Relaxed point defects in MgCd2As6O18 (R-3m)

Each is one defect in a periodic cell, named by the atoms that it adds and removes. Nearby atoms may have rearranged, and its site needn't be the most stable one. Unless it was free, the lattice is the bulk crystal's, which may come from another functional.

One interstitial H atom (As24Cd8HMg4O72, charge +1), loosely relaxed in r2SCAN+rVV10:
109
Lattice="0 9.6416 4.7551 8.3499 -4.8208 4.7551 8.3499 4.8208 -4.7551" pbc="T T T"
O 6.822 3.937 -3.413
O 9.867 3.942 -3.403
O 8.354 6.572 -3.415
As 5.568 4.82 -2.379
As 11.119 4.821 -2.368
As 6.963 7.198 -2.386
As 9.744 7.215 -2.379
O 8.344 2.999 -1.352
O 5.742 3.311 -1.373
O 10.942 3.313 -1.362
O 6.783 5.718 -1.356
O 8.342 7.832 -1.383
O 9.91 5.729 -1.349
Mg 0.011 0.007 0.013
Mg 8.343 -0.001 0.01
Cd 4.192 2.396 0.009
Cd 12.499 2.369 -0.007
Cd 8.337 4.81 0.007
Mg 4.171 7.212 0.012
Mg 12.357 7.327 -0.029
Cd 8.335 9.646 -0.009
O 14.055 6.34 1.168
O 12.522 4.2 1.34
O 2.658 6.345 1.341
O 10.989 6.352 1.327
O 6.776 8.732 1.347
O 9.918 8.733 1.342
O 4.172 8.989 1.342
O 12.516 8.995 1.327
O 8.347 11.451 1.348
O 6.837 -0.857 1.41
O 9.859 -0.875 1.369
O 4.177 -0.595 1.389
O 12.517 -0.592 1.367
O 2.61 1.5 1.365
O 5.756 1.494 1.419
O 10.937 1.501 1.362
O 14.095 1.5 1.353
O 8.332 1.732 1.411
O 1.587 3.9 1.371
O 6.776 3.905 1.391
O 9.909 3.905 1.373
O 15.122 3.908 1.36
O 4.178 4.214 1.365
O 5.691 6.349 1.352
O 8.344 6.631 1.372
O 5.75 11.138 1.358
O 10.95 11.146 1.373
As 6.963 -2.417 2.4
As 9.729 -2.415 2.386
As 5.553 -0.004 2.419
As 11.126 0.006 2.386
As 6.951 2.418 2.421
As 9.746 2.404 2.4
As 13.89 4.743 2.389
As 2.795 4.819 2.376
As 5.556 4.826 2.387
As 11.132 4.825 2.355
As 1.421 7.235 2.371
As 6.949 7.24 2.378
As 9.736 7.244 2.374
As 2.78 9.633 2.377
As 5.57 9.631 2.374
As 11.117 9.634 2.375
As 6.965 12.046 2.375
As 9.726 12.048 2.379
O 12.545 5.463 3.336
O 15.099 5.741 3.297
O 14.063 8.09 3.334
O 8.346 -1.842 3.43
O 5.736 -1.517 3.417
O 10.951 -1.506 3.395
O 4.157 0.653 3.433
O 12.528 0.651 3.406
O 9.94 0.919 3.43
O 8.353 3.015 3.419
O 2.63 3.297 3.412
O 5.684 3.298 3.434
O 11.016 3.305 3.404
O 14.05 3.27 3.419
O 4.165 5.419 3.407
O 1.561 5.724 3.373
O 6.773 5.734 3.393
O 9.937 5.734 3.379
O 8.348 7.885 3.407
O 2.611 8.133 3.4
O 5.745 8.14 3.403
O 10.956 8.133 3.39
O 4.174 10.237 3.382
O 12.525 10.214 3.379
O 6.822 10.518 3.406
O 9.866 10.514 3.408
O 6.731 0.928 3.538
Cd 8.369 4.858 4.748
Cd 8.435 -0.053 4.753
Cd 4.174 7.24 4.763
Cd 12.513 7.234 4.77
H 6.141 1.263 5.022
O 8.351 1.816 6.117
O 6.796 3.921 6.095
O 9.919 3.909 6.109
O 5.745 6.332 6.127
O 10.942 6.321 6.122
O 8.34 6.644 6.117
As 7.01 2.466 7.143
As 5.56 4.813 7.11
O 8.365 3.063 8.174
O 6.817 5.673 8.159
O 9.87 5.69 8.161

One interstitial H atom (As24Cd8HMg4O72, charge -1), loosely relaxed in r2SCAN+rVV10:
109
Lattice="0 9.6416 4.7551 8.3499 -4.8208 4.7551 8.3499 4.8208 -4.7551" pbc="T T T"
O 6.839 3.945 -3.422
O 9.891 3.955 -3.391
O 8.373 6.584 -3.391
As 9.763 2.415 -2.36
As 6.976 7.245 -2.36
O 5.768 3.328 -1.397
O 10.972 3.325 -1.35
O 8.364 3.008 -1.347
O 6.788 5.736 -1.347
O 9.925 5.729 -1.341
O 8.367 7.836 -1.35
Cd 4.175 2.41 -0.062
Mg 0.009 0.003 0.005
Mg 8.345 0.002 0.004
Cd 12.526 2.362 0.021
Cd 8.338 4.812 0.003
Mg 4.177 7.221 0.004
Mg 12.527 7.23 0.015
Cd 8.311 9.664 0.021
O 9.864 -0.874 1.333
O 12.527 -0.321 1.269
O 12.526 4.21 1.35
O 11.013 6.355 1.337
O 14.04 6.356 1.338
O 9.912 8.74 1.349
O 4.177 8.977 1.333
O 12.527 8.979 1.337
O 5.987 11.005 1.269
O 6.813 -0.865 1.365
O 4.177 -0.589 1.382
O 2.628 1.515 1.367
O 5.724 1.516 1.367
O 10.906 1.548 1.36
O 14.146 1.548 1.359
O 8.33 1.763 1.364
O 1.579 3.909 1.382
O 6.773 3.908 1.383
O 9.906 3.931 1.383
O 15.147 3.932 1.383
O 4.177 4.197 1.367
O 2.659 6.329 1.364
O 5.695 6.329 1.364
O 8.36 6.61 1.384
O 6.795 8.668 1.359
O 10.98 11.148 1.384
O 8.416 11.474 1.359
As 6.939 -2.405 2.395
As 2.787 0.018 2.389
As 5.567 0.018 2.389
As 11.126 0.035 2.361
As 13.927 0.035 2.36
As 1.41 2.403 2.389
As 6.943 2.401 2.389
As 9.727 2.424 2.395
As 2.8 4.808 2.389
As 5.552 4.809 2.389
As 11.149 4.826 2.374
As 13.903 4.827 2.374
As 1.389 7.21 2.395
As 6.964 7.209 2.395
As 9.758 7.24 2.375
As 15.296 7.24 2.374
As 5.596 9.615 2.361
As 11.134 9.624 2.375
As 13.919 9.625 2.374
As 6.996 12.039 2.361
O 8.339 -1.814 3.407
O 5.731 -1.495 3.405
O 10.933 -1.491 3.359
O 4.177 0.663 3.423
O 12.526 0.656 3.431
O 6.778 0.908 3.415
O 9.915 0.916 3.408
O 8.335 3.016 3.405
O 2.664 3.282 3.423
O 5.689 3.283 3.423
O 11 3.3 3.416
O 14.052 3.301 3.416
O 4.176 5.413 3.415
O 12.526 5.434 3.391
O 1.572 5.708 3.405
O 6.781 5.708 3.405
O 9.927 5.729 3.373
O 15.126 5.729 3.373
O 8.361 7.873 3.416
O 2.601 8.126 3.408
O 5.752 8.126 3.408
O 10.973 8.127 3.393
O 14.081 8.128 3.391
O 4.177 10.213 3.358
O 12.527 10.232 3.373
O 6.833 10.517 3.433
O 9.887 10.516 3.416
Cd 8.365 -0.009 4.758
Cd 8.393 4.844 4.776
Cd 4.177 7.245 4.758
Cd 12.529 7.229 4.832
O 10.717 6.184 6.023
O 8.343 1.79 6.139
O 9.908 3.848 6.114
O 6.792 3.92 6.105
O 5.723 6.329 6.138
O 8.287 6.654 6.115
H 12.525 7.231 6.631
As 11.108 4.794 7.116
As 9.708 7.219 7.115
O 8.342 3.053 8.171
O 6.817 5.695 8.171
O 9.871 5.697 8.187
